Relaxed structures from a DFT study of these cases:
- Hf in place of one Pt atom in the top plane of the Pt(111) surface
- Hf in place of one Pt atom 2.3 Å below the Pt(111) surface
- Hf in place of one Pt atom 4.6 Å below the Pt(111) surface

They can include metastable forms, forms that only their symmetry keeps from distorting, and reference structures, such as a clean host or a free molecule. Many lattices were held, and may come from another functional. Learned potentials proposed many of the starting structures, and made any amorphous part.

A slab (1 Hf and 41 Pt atoms), relaxed in rev-vdW-DF2 with the first 14 atoms held:
42
Lattice="7.3901 0 0 -3.695 6.4 0 0 0 24.9" pbc="T T F"
Pt 4.223 0.61 5.5
Pt -0.528 1.524 5.5
Pt 2.111 2.438 5.5
Pt 4.751 3.352 5.5
Pt 0 4.267 5.5
Pt 2.639 5.181 5.5
Pt -2.112 6.095 5.5
Pt 5.807 0.305 7.781
Pt 1.056 1.219 7.781
Pt 3.695 2.133 7.781
Pt -1.056 3.048 7.781
Pt 1.584 3.962 7.781
Pt 4.223 4.876 7.781
Pt -0.528 5.79 7.781
Pt 7.38 0.002 10.044
Pt 2.642 0.904 10.044
Pt 0.534 2.75 10.043
Pt 5.275 1.831 10.062
Pt 3.171 3.658 10.062
Pt -1.585 4.568 10.062
Pt 1.056 5.485 10.064
Pt 4.221 0.602 12.347
Pt -0.528 1.526 12.312
Pt 2.112 2.435 12.312
Pt 4.749 3.351 12.343
Pt 0.005 4.269 12.347
Pt 2.632 5.184 12.347
Pt -2.116 6.094 12.312
Pt 1.054 1.218 14.59
Pt 3.692 2.135 14.61
Pt -1.06 3.044 14.61
Pt 4.224 4.874 14.61
Pt 5.802 0.293 14.662
Pt 1.574 3.968 14.663
Pt -0.521 5.792 14.663
Pt 2.673 0.955 16.917
Pt 5.302 1.81 16.927
Pt 0.47 2.751 16.917
Pt 3.136 3.641 16.927
Pt -1.585 4.602 16.927
Hf 1.053 5.484 16.907
Pt 3.711 6.346 16.917

A slab (1 Hf and 41 Pt atoms), relaxed in rev-vdW-DF2 with the first 14 atoms held:
42
Lattice="7.3901 0 0 -3.695 6.4 0 0 0 24.9" pbc="T T F"
Pt 4.223 0.61 5.5
Pt -0.528 1.524 5.5
Pt 2.111 2.438 5.5
Pt 4.751 3.352 5.5
Pt 0 4.267 5.5
Pt 2.639 5.181 5.5
Pt -2.112 6.095 5.5
Pt 5.807 0.305 7.781
Pt 1.056 1.219 7.781
Pt 3.695 2.133 7.781
Pt -1.056 3.048 7.781
Pt 1.584 3.962 7.781
Pt 4.223 4.876 7.781
Pt -0.528 5.79 7.781
Pt 2.645 0.919 10.045
Pt 5.279 1.822 10.045
Pt 1.05 5.489 10.045
Pt 0.528 2.743 10.055
Pt 3.169 3.662 10.074
Pt -1.588 4.57 10.074
Pt -3.691 6.397 10.073
Pt 4.223 0.609 12.334
Pt -0.533 1.538 12.325
Pt 2.103 2.426 12.325
Pt 0.016 4.264 12.324
Pt 4.733 3.366 12.366
Pt 2.661 5.19 12.366
Pt -2.113 6.072 12.366
Pt 5.849 0.341 14.611
Pt 1.088 1.185 14.601
Pt 3.643 2.149 14.611
Pt -1.098 3.036 14.601
Pt 1.597 4.003 14.601
Pt -0.515 5.734 14.61
Hf 4.224 4.875 14.747
Pt 2.64 0.891 16.908
Pt 5.263 1.837 16.908
Pt 0.529 2.74 16.856
Pt 1.076 5.492 16.908
Pt 3.167 3.662 16.972
Pt -1.587 4.563 16.972
Pt -3.686 6.395 16.973

A slab (1 Hf and 41 Pt atoms), relaxed in rev-vdW-DF2 with the first 14 atoms held:
42
Lattice="7.3901 0 0 -3.695 6.4 0 0 0 24.9" pbc="T T F"
Pt 4.223 0.61 5.5
Pt -0.528 1.524 5.5
Pt 2.111 2.438 5.5
Pt 4.751 3.352 5.5
Pt 0 4.267 5.5
Pt 2.639 5.181 5.5
Pt -2.112 6.095 5.5
Pt 5.807 0.305 7.781
Pt 1.056 1.219 7.781
Pt 3.695 2.133 7.781
Pt -1.056 3.048 7.781
Pt 1.584 3.962 7.781
Pt 4.223 4.876 7.781
Pt -0.528 5.79 7.781
Pt 0 0.008 10.061
Pt 2.634 0.909 10.062
Pt 5.267 1.838 10.079
Pt 0.536 2.74 10.061
Pt 3.183 3.662 10.079
Pt -1.586 4.556 10.079
Pt 1.057 5.485 10.078
Pt 4.194 0.629 12.346
Pt -0.557 1.506 12.343
Pt 2.113 2.473 12.343
Pt 0.001 4.229 12.346
Pt 2.673 5.198 12.346
Pt -2.079 6.077 12.343
Hf 4.752 3.352 12.372
Pt 5.811 0.296 14.631
Pt 1.057 1.219 14.624
Pt 3.688 2.134 14.612
Pt -1.05 3.039 14.612
Pt 1.577 3.964 14.631
Pt 4.231 4.884 14.612
Pt -0.52 5.797 14.631
Pt 5.276 1.835 16.916
Pt 3.176 3.658 16.916
Pt -1.585 4.567 16.916
Pt 1.057 5.486 16.935
Pt -0.008 0.025 16.966
Pt 2.624 0.895 16.965
Pt 0.555 2.738 16.965
